Relaxed structures from a DFT study of Cu(hfac)2 adsorbed on Al-terminated θ-CuAl2(001) precovered with 2.7 C2H5 per nm²

They can include metastable forms and reference structures, such as a clean host or a free molecule. Learned potentials proposed many of the starting structures, and made any amorphous part.

A slab (Al80C20Cu31F12H27O4), relaxed in rev-vdW-DF2 with the first 60 atoms held:
174
Lattice="13.5152 0 0 0 13.5152 0 0 0 25" pbc="T T F"
Al 2.275 0.068 6
Al 5.474 0.428 6
Al 13.447 2.275 6
Al 3.131 2.635 6
Al 7.681 2.771 6
Al 10.88 3.131 6
Al 5.338 4.978 6
Al 8.537 5.338 6
Al 13.087 5.474 6
Al 2.771 5.834 6
Al 10.744 7.681 6
Al 0.428 8.041 6
Al 4.978 8.177 6
Al 8.177 8.537 6
Al 2.635 10.384 6
Al 5.834 10.744 6
Al 10.384 10.88 6
Al 0.068 11.24 6
Al 8.041 13.087 6
Al 11.24 13.447 6
Cu 0 0 7.218
Cu 9.461 1.352 7.218
Cu 5.406 2.703 7.218
Cu 1.352 4.055 7.218
Cu 10.812 5.406 7.218
Cu 6.758 6.758 7.218
Cu 2.703 8.109 7.218
Cu 12.164 9.461 7.218
Cu 8.109 10.812 7.218
Cu 4.055 12.164 7.218
Al 3.987 0.924 8.435
Al 7.186 1.284 8.435
Al 11.736 1.419 8.435
Al 1.419 1.779 8.435
Al 9.393 3.627 8.435
Al 12.591 3.987 8.435
Al 3.627 4.122 8.435
Al 6.826 4.482 8.435
Al 1.284 6.33 8.435
Al 4.482 6.69 8.435
Al 9.033 6.826 8.435
Al 12.232 7.186 8.435
Al 6.69 9.033 8.435
Al 9.889 9.393 8.435
Al 0.924 9.529 8.435
Al 4.122 9.889 8.435
Al 12.096 11.736 8.435
Al 1.779 12.096 8.435
Al 6.33 12.232 8.435
Al 9.529 12.591 8.435
Cu 0 0 9.653
Cu 9.461 1.352 9.653
Cu 5.406 2.703 9.653
Cu 1.352 4.055 9.653
Cu 10.812 5.406 9.653
Cu 6.758 6.758 9.653
Cu 2.703 8.109 9.653
Cu 12.164 9.461 9.653
Cu 8.109 10.812 9.653
Cu 4.055 12.164 9.653
Al 10.985 3.09 10.746
Al 2.578 10.413 10.713
Al 5.8 10.659 10.747
Al 2.246 0.071 10.848
Al 5.487 0.425 10.77
Al 3.088 2.631 10.843
Al 7.688 2.827 10.835
Al 5.323 4.997 10.802
Al 2.742 5.851 10.836
Al 10.724 7.706 10.752
Al 8.176 8.54 10.823
Al 10.413 10.939 10.832
Al 0.041 11.288 10.796
Al 8.06 13.068 10.815
Al 0.021 2.268 10.92
Al 8.498 5.358 10.947
Al 13.094 5.485 10.896
Al 0.421 8.009 10.854
Al 4.936 8.094 10.917
Al 11.266 13.428 10.888
Cu 9.434 1.242 12.143
Cu 5.384 2.752 12.114
Cu 10.808 5.408 12.059
Cu 12.216 9.506 12.101
Cu 8.122 10.841 12.118
Cu 3.978 12.179 12.069
Cu 0.052 0.024 12.192
Cu 1.308 4.146 12.209
Cu 6.717 6.744 12.195
Cu 2.688 8.071 12.151
Al 1.1 9.796 12.899
Al 3.84 0.992 12.967
Al 7.046 1.228 13.003
Al 11.747 1.539 13.037
Al 9.402 3.51 13
Al 3.644 4.349 13.035
Al 9.92 9.404 13.018
Al 4.117 9.941 13.028
Al 6.209 12.224 12.999
Al 6.611 9.109 13.055
Al 11.887 7.346 13.241
Al 12.566 4.022 13.334
Al 8.888 7.023 13.3
Al 6.323 4.635 13.442
Al 12.644 11.607 13.417
Al 1.255 1.91 13.487
Al 1.518 6.333 13.489
Al 4.526 6.981 13.604
Al 1.953 12.391 13.579
Al 8.849 12.741 13.566
O 13.38 6.965 14.206
Cu 10.487 5.464 14.419
O 8.821 3.943 14.631
O 12.156 4.474 15.062
O 9.083 6.794 15.123
F 7.15 1.79 15.166
C 7.508 4.2 15.16
F 1.508 9.004 15.327
C 0.693 6.721 15.403
C 12.162 11.626 15.351
H 11.438 0.187 15.536
C 1.341 2.309 15.46
H 3.29 3.31 15.507
H 11.228 11.055 15.483
H 0.787 3.244 15.619
C 4.572 7.375 15.581
C 2.238 12.342 15.58
C 8.819 12.599 15.572
H 3.946 10.957 15.669
H 7.153 11.168 15.707
H 4.404 12.669 15.658
H 5.599 7.689 15.829
H 3.936 8.253 15.781
H 12.94 10.996 15.813
H 3.375 1.582 15.895
H 9.606 11.902 15.892
H 9.09 0.071 15.982
H 0.792 1.539 16.022
C 2.753 2.486 16.015
C 7.111 2.965 15.953
H 1.51 11.613 15.974
C 3.647 11.958 16.032
H 6.676 12.863 15.967
C 12.108 12.985 16.046
H 1.962 13.316 16.011
C 7.474 5.323 16.14
C 8.207 6.445 16.097
C 0.891 8.046 16.108
C 7.477 12.13 16.143
H 13.103 13.448 16.077
C 12.746 4.82 16.231
H 4.741 5.293 16.254
H 3.097 5.916 16.287
F 5.853 3.03 16.431
C 0.16 5.779 16.392
C 4.146 6.195 16.461
F 13.218 8.612 16.478
F 7.828 8.716 16.66
F 7.933 2.688 16.981
H 6.799 5.215 16.988
H 2.745 2.74 17.09
H 3.737 11.932 17.131
H 11.749 12.908 17.086
F 12.114 2.731 17.183
C 8.157 7.493 17.183
F 1.645 7.932 17.219
H 7.539 11.973 17.233
C 12.146 4.072 17.397
H 0.544 5.905 17.405
H 4.256 6.424 17.535
F 10.848 4.458 17.585
F 9.367 7.646 17.776
F 7.254 7.213 18.146
F 12.807 4.287 18.555

A slab (Al80C20Cu31F12H27O4), relaxed in rev-vdW-DF2 with the first 60 atoms held:
174
Lattice="13.5152 0 0 0 13.5152 0 0 0 25" pbc="T T F"
Al 2.275 0.068 6
Al 5.474 0.428 6
Al 13.447 2.275 6
Al 3.131 2.635 6
Al 7.681 2.771 6
Al 10.88 3.131 6
Al 5.338 4.978 6
Al 8.537 5.338 6
Al 13.087 5.474 6
Al 2.771 5.834 6
Al 10.744 7.681 6
Al 0.428 8.041 6
Al 4.978 8.177 6
Al 8.177 8.537 6
Al 2.635 10.384 6
Al 5.834 10.744 6
Al 10.384 10.88 6
Al 0.068 11.24 6
Al 8.041 13.087 6
Al 11.24 13.447 6
Cu 0 0 7.218
Cu 9.461 1.352 7.218
Cu 5.406 2.703 7.218
Cu 1.352 4.055 7.218
Cu 10.812 5.406 7.218
Cu 6.758 6.758 7.218
Cu 2.703 8.109 7.218
Cu 12.164 9.461 7.218
Cu 8.109 10.812 7.218
Cu 4.055 12.164 7.218
Al 3.987 0.924 8.435
Al 7.186 1.284 8.435
Al 11.736 1.419 8.435
Al 1.419 1.779 8.435
Al 9.393 3.627 8.435
Al 12.591 3.987 8.435
Al 3.627 4.122 8.435
Al 6.826 4.482 8.435
Al 1.284 6.33 8.435
Al 4.482 6.69 8.435
Al 9.033 6.826 8.435
Al 12.232 7.186 8.435
Al 6.69 9.033 8.435
Al 9.889 9.393 8.435
Al 0.924 9.529 8.435
Al 4.122 9.889 8.435
Al 12.096 11.736 8.435
Al 1.779 12.096 8.435
Al 6.33 12.232 8.435
Al 9.529 12.591 8.435
Cu 0 0 9.653
Cu 9.461 1.352 9.653
Cu 5.406 2.703 9.653
Cu 1.352 4.055 9.653
Cu 10.812 5.406 9.653
Cu 6.758 6.758 9.653
Cu 2.703 8.109 9.653
Cu 12.164 9.461 9.653
Cu 8.109 10.812 9.653
Cu 4.055 12.164 9.653
Al 2.315 0.137 10.705
Al 3.159 2.642 10.747
Al 13.396 2.289 10.797
Al 7.722 2.833 10.76
Al 5.365 4.967 10.842
Al 8.57 5.392 10.838
Al 2.82 5.804 10.783
Al 0.403 8.027 10.839
Al 2.533 10.431 10.773
Al 8.019 13.103 10.785
Al 11.256 13.413 10.765
Al 5.461 0.45 10.869
Al 10.858 3.164 10.864
Al 13.059 5.425 10.87
Al 10.719 7.693 10.903
Al 5.006 8.141 10.942
Al 8.212 8.522 10.865
Al 5.865 10.695 10.878
Al 10.404 10.838 10.852
Al 0.017 11.251 10.924
Cu 0.018 0.015 12.095
Cu 9.494 1.405 12.083
Cu 5.421 2.669 12.123
Cu 1.304 4.006 12.078
Cu 2.682 8.126 12.071
Cu 4.109 12.21 12.121
Cu 10.814 5.356 12.191
Cu 6.79 6.774 12.191
Cu 12.197 9.493 12.238
Cu 8.189 10.804 12.171
Al 1.709 1.715 12.905
Al 7.252 1.255 13.05
Al 11.837 1.577 12.999
Al 7.03 4.332 12.989
Al 12.338 7.121 13.037
Al 4.106 9.934 12.965
Al 1.869 12.207 12.974
Al 9.771 12.681 12.975
Al 3.563 3.991 13.077
Al 1.342 6.232 13.077
Al 6.428 12.299 13.066
Al 4.557 6.426 13.226
Al 6.955 8.995 13.329
Al 0.898 9.322 13.429
Al 4.253 0.863 13.535
Al 12.708 4.168 13.515
Al 8.897 6.259 13.468
Al 12.321 11.831 13.5
Al 9.649 3.434 13.577
Al 10.144 10.066 13.586
O 1.302 11.028 14.287
Cu 2.821 7.833 14.459
O 4.48 9.433 14.631
O 4.39 6.598 15.053
O 0.936 8.546 15.111
C 0.149 11.443 15.14
F 1.252 0.076 15.209
C 5.811 9.287 15.157
F 6.191 11.701 15.203
C 9.056 6.727 15.405
H 11.143 7.422 15.425
C 4.573 0.811 15.524
C 13.04 4.339 15.494
H 9.831 0.885 15.566
C 9.569 3.056 15.563
H 1.698 4.074 15.576
H 8.524 7.674 15.576
C 10.056 10.068 15.6
H 5.659 0.733 15.704
H 0.78 2.561 15.73
H 4.331 2.976 15.818
H 8.482 3.027 15.768
H 13.081 5.404 15.759
H 9.08 12.027 15.843
H 11.319 1.781 15.929
H 8.448 5.958 15.914
H 9.213 9.442 15.921
H 4.132 13.391 15.911
C 0.779 3.631 15.998
H 12.15 3.923 15.994
H 10.915 5.783 16.042
C 10.455 6.777 16.006
C 5.303 6.955 15.991
H 10.966 9.565 15.959
C 6.061 10.527 15.999
C 0.613 12.644 15.971
C 10.226 1.778 16.081
H 9.946 3.936 16.109
C 5.963 8.123 16.064
H 10.833 12.07 16.067
C 0.378 9.159 16.181
C 13.398 10.407 16.177
C 9.937 11.456 16.239
H 2.902 2.016 16.25
C 4 2.021 16.263
F 6.118 4.755 16.332
F 13.074 13.253 16.565
F 7.195 10.474 16.717
F 5.054 10.816 16.838
H 6.687 8.221 16.871
F 1.503 12.335 16.947
C 5.558 5.837 16.971
H 10.454 7.177 17.034
H 0.873 3.69 17.096
H 12.897 10.757 17.08
H 10.052 1.628 17.161
H 4.315 2.045 17.32
F 13.28 7.115 17.254
H 9.791 11.385 17.332
C 0.395 8.308 17.426
F 4.409 5.393 17.533
F 1.681 8.016 17.767
F 6.403 6.183 17.965
F 13.329 8.919 18.481

A slab (Al80C20Cu31F12H27O4, net moment 0.8 μB), relaxed in rev-vdW-DF2 with the first 60 atoms held:
174
Lattice="13.5152 0 0 0 13.5152 0 0 0 32.5" pbc="T T F"
Al 2.275 0.068 6
Al 5.474 0.428 6
Al 13.447 2.275 6
Al 3.131 2.635 6
Al 7.681 2.771 6
Al 10.88 3.131 6
Al 5.338 4.978 6
Al 8.537 5.338 6
Al 13.087 5.474 6
Al 2.771 5.834 6
Al 10.744 7.681 6
Al 0.428 8.041 6
Al 4.978 8.177 6
Al 8.177 8.537 6
Al 2.635 10.384 6
Al 5.834 10.744 6
Al 10.384 10.88 6
Al 0.068 11.24 6
Al 8.041 13.087 6
Al 11.24 13.447 6
Cu 0 0 7.218
Cu 9.461 1.352 7.218
Cu 5.406 2.703 7.218
Cu 1.352 4.055 7.218
Cu 10.812 5.406 7.218
Cu 6.758 6.758 7.218
Cu 2.703 8.109 7.218
Cu 12.164 9.461 7.218
Cu 8.109 10.812 7.218
Cu 4.055 12.164 7.218
Al 3.987 0.924 8.435
Al 7.186 1.284 8.435
Al 11.736 1.419 8.435
Al 1.419 1.779 8.435
Al 9.393 3.627 8.435
Al 12.591 3.987 8.435
Al 3.627 4.122 8.435
Al 6.826 4.482 8.435
Al 1.284 6.33 8.435
Al 4.482 6.69 8.435
Al 9.033 6.826 8.435
Al 12.232 7.186 8.435
Al 6.69 9.033 8.435
Al 9.889 9.393 8.435
Al 0.924 9.529 8.435
Al 4.122 9.889 8.435
Al 12.096 11.736 8.435
Al 1.779 12.096 8.435
Al 6.33 12.232 8.435
Al 9.529 12.591 8.435
Cu 0 0 9.653
Cu 9.461 1.352 9.653
Cu 5.406 2.703 9.653
Cu 1.352 4.055 9.653
Cu 10.812 5.406 9.653
Cu 6.758 6.758 9.653
Cu 2.703 8.109 9.653
Cu 12.164 9.461 9.653
Cu 8.109 10.812 9.653
Cu 4.055 12.164 9.653
Al 2.288 0.093 10.828
Al 5.493 0.401 10.79
Al 13.429 2.298 10.788
Al 7.684 2.796 10.833
Al 10.906 3.139 10.784
Al 5.317 4.965 10.784
Al 2.795 5.806 10.773
Al 10.713 7.673 10.78
Al 4.987 8.191 10.838
Al 8.189 8.517 10.784
Al 2.602 10.378 10.79
Al 0.078 11.213 10.795
Al 8.016 13.072 10.788
Al 11.232 13.432 10.836
Al 3.142 2.674 10.899
Al 8.554 5.376 10.899
Al 13.078 5.447 10.889
Al 0.425 8.046 10.874
Al 5.845 10.771 10.888
Al 10.374 10.865 10.859
Cu 9.456 1.341 12.119
Cu 5.389 2.686 12.14
Cu 6.765 6.736 12.14
Cu 2.689 8.109 12.13
Cu 12.169 9.463 12.145
Cu 8.09 10.812 12.147
Cu 4.059 12.141 12.137
Cu 13.505 13.511 12.12
Cu 1.351 4.042 12.154
Cu 10.805 5.398 12.159
Al 7.112 1.027 12.997
Al 11.804 1.657 12.99
Al 1.272 6.324 13.045
Al 4.398 6.435 12.993
Al 9.794 9.131 13.005
Al 1.689 11.866 12.997
Al 3.948 0.885 13.077
Al 1.439 1.743 13.068
Al 9.356 3.602 13.073
Al 6.832 4.435 13.075
Al 12.245 7.18 13.051
Al 6.665 8.998 13.076
Al 4.147 9.841 13.064
Al 12.048 11.749 13.092
Al 9.541 12.577 13.098
Al 3.538 3.858 13.541
Al 12.674 4.239 13.536
Al 8.938 6.559 13.544
Al 0.832 9.275 13.528
Al 6.223 11.967 13.539
C 3.565 3.684 15.546
C 12.792 4.385 15.544
C 8.819 6.406 15.549
C 0.836 9.107 15.536
C 6.184 11.786 15.545
H 5.627 2.999 15.833
H 5.453 4.77 15.829
H 0.002 5.174 15.808
H 8.632 5.361 15.845
H 6.747 7.069 15.829
H 0.399 8.143 15.846
H 5.679 10.848 15.833
H 0.633 2.693 15.884
H 3.115 2.728 15.859
H 2.9 4.48 15.931
H 11.808 4.739 15.901
H 9.825 6.663 15.932
H 7.938 8.388 15.887
H 2.911 8.482 15.869
H 0.145 9.891 15.897
H 2.685 10.246 15.859
H 8.216 11.031 15.865
H 5.542 12.609 15.912
H 8.091 12.802 15.919
H 12.428 2.278 16.033
C 4.967 3.827 16.145
C 13.17 3.07 16.232
C 7.765 7.332 16.164
C 2.221 9.29 16.165
C 7.571 11.865 16.188
H 4.95 3.833 17.247
H 13.248 3.181 17.326
H 7.765 7.289 17.266
H 2.179 9.295 17.266
H 7.523 11.833 17.289
F 3.415 0.68 18.155
F 2.279 2.463 18.706
C 3.152 1.54 19.173
H 2.527 12.435 19.441
F 4.303 2.173 19.478
F 1.882 10.282 20.111
C 2.565 0.835 20.419
C 2.296 12.981 20.35
F 0.083 10.584 21.314
C 1.418 10.791 21.281
O 2.379 1.622 21.391
C 1.724 12.3 21.432
F 1.978 10.091 22.284
O 1.386 12.766 22.557
Cu 1.557 1.12 23.103
O 1.961 2.91 23.733
F 1.688 5.642 23.937
O 0.436 0.713 24.635
C 1.479 3.429 24.784
C 1.961 4.879 25.016
F 3.298 4.893 25.213
C 0.15 1.536 25.554
C 0.604 2.85 25.708
F 11.505 0.66 25.995
F 1.378 5.455 26.09
C 12.679 0.959 26.595
H 0.27 3.432 26.561
F 13.174 13.343 27.136
F 12.42 1.823 27.601

A slab (Al80C10Cu30H25), relaxed in rev-vdW-DF2 with the first 60 atoms held:
145
Lattice="13.5152 0 0 0 13.5152 0 0 0 25" pbc="T T F"
Al 2.275 0.068 6
Al 5.474 0.428 6
Al 13.447 2.275 6
Al 3.131 2.635 6
Al 7.681 2.771 6
Al 10.88 3.131 6
Al 5.338 4.978 6
Al 8.537 5.338 6
Al 13.087 5.474 6
Al 2.771 5.834 6
Al 10.744 7.681 6
Al 0.428 8.041 6
Al 4.978 8.177 6
Al 8.177 8.537 6
Al 2.635 10.384 6
Al 5.834 10.744 6
Al 10.384 10.88 6
Al 0.068 11.24 6
Al 8.041 13.087 6
Al 11.24 13.447 6
Cu 0 0 7.218
Cu 9.461 1.352 7.218
Cu 5.406 2.703 7.218
Cu 1.352 4.055 7.218
Cu 10.812 5.406 7.218
Cu 6.758 6.758 7.218
Cu 2.703 8.109 7.218
Cu 12.164 9.461 7.218
Cu 8.109 10.812 7.218
Cu 4.055 12.164 7.218
Al 3.987 0.924 8.435
Al 7.186 1.284 8.435
Al 11.736 1.419 8.435
Al 1.419 1.779 8.435
Al 9.393 3.627 8.435
Al 12.591 3.987 8.435
Al 3.627 4.122 8.435
Al 6.826 4.482 8.435
Al 1.284 6.33 8.435
Al 4.482 6.69 8.435
Al 9.033 6.826 8.435
Al 12.232 7.186 8.435
Al 6.69 9.033 8.435
Al 9.889 9.393 8.435
Al 0.924 9.529 8.435
Al 4.122 9.889 8.435
Al 12.096 11.736 8.435
Al 1.779 12.096 8.435
Al 6.33 12.232 8.435
Al 9.529 12.591 8.435
Cu 0 0 9.653
Cu 9.461 1.352 9.653
Cu 5.406 2.703 9.653
Cu 1.352 4.055 9.653
Cu 10.812 5.406 9.653
Cu 6.758 6.758 9.653
Cu 2.703 8.109 9.653
Cu 12.164 9.461 9.653
Cu 8.109 10.812 9.653
Cu 4.055 12.164 9.653
Al 7.718 2.847 10.743
Al 7.955 13.117 10.744
Al 2.302 0.091 10.801
Al 13.432 2.308 10.807
Al 3.142 2.618 10.792
Al 10.876 3.162 10.837
Al 5.364 4.974 10.836
Al 8.581 5.388 10.836
Al 2.818 5.814 10.781
Al 0.396 7.976 10.786
Al 5.003 8.18 10.816
Al 2.628 10.399 10.82
Al 5.836 10.733 10.811
Al 10.374 10.84 10.835
Al 0.089 11.224 10.794
Al 11.237 13.427 10.787
Al 5.405 0.455 10.894
Al 13.06 5.401 10.896
Al 10.708 7.666 10.892
Al 8.229 8.515 10.867
Cu 0.03 0.044 12.11
Cu 9.483 1.431 12.091
Cu 5.399 2.685 12.14
Cu 1.36 4.037 12.111
Cu 6.806 6.744 12.15
Cu 2.718 8.119 12.113
Cu 8.141 10.798 12.133
Cu 4.051 12.195 12.146
Cu 10.832 5.355 12.213
Cu 12.096 9.458 12.168
Al 7.226 1.254 13.026
Al 11.85 1.649 12.964
Al 1.681 1.721 13.001
Al 7.032 4.328 12.979
Al 1.309 6.337 13.04
Al 12.104 11.841 13.033
Al 6.371 12.277 13.045
Al 9.554 12.705 12.982
Al 3.641 4.146 13.086
Al 4.482 6.632 13.078
Al 12.336 7.169 13.063
Al 6.629 9.046 13.066
Al 0.915 9.555 13.066
Al 4.16 9.897 13.088
Al 1.757 12.059 13.079
Al 4.234 0.845 13.537
Al 12.773 4.218 13.546
Al 8.89 6.256 13.47
Al 9.66 3.458 13.577
Al 10.07 10.072 13.571
C 9.01 6.656 15.43
C 4.462 0.836 15.54
C 13.205 4.151 15.519
H 8.029 1.591 15.604
C 9.681 3.039 15.561
H 0.183 3.163 15.612
H 1.539 5.325 15.63
H 8.4 7.549 15.644
H 10.992 7.594 15.55
C 9.9 10.122 15.577
H 10.47 2.289 15.746
H 8.177 11.475 15.722
H 5.468 0.476 15.813
H 4.91 2.959 15.845
H 3.748 0.081 15.919
H 3.179 2.571 15.94
H 7.528 3.261 15.943
H 8.471 5.816 15.905
H 10.994 5.855 15.872
H 9.363 9.23 15.928
H 9.746 12.299 15.855
C 10.415 6.778 16.021
H 10.924 10.046 15.983
C 8.341 2.531 16.099
H 9.982 3.945 16.112
H 12.256 4.055 16.073
H 0.088 6.217 16.133
C 9.202 11.374 16.119
C 4.19 2.197 16.188
C 0.57 5.226 16.156
H 10.401 6.988 17.104
H 8.379 2.312 17.181
H 0.809 4.998 17.209
H 9.123 11.353 17.219
H 4.257 2.159 17.288
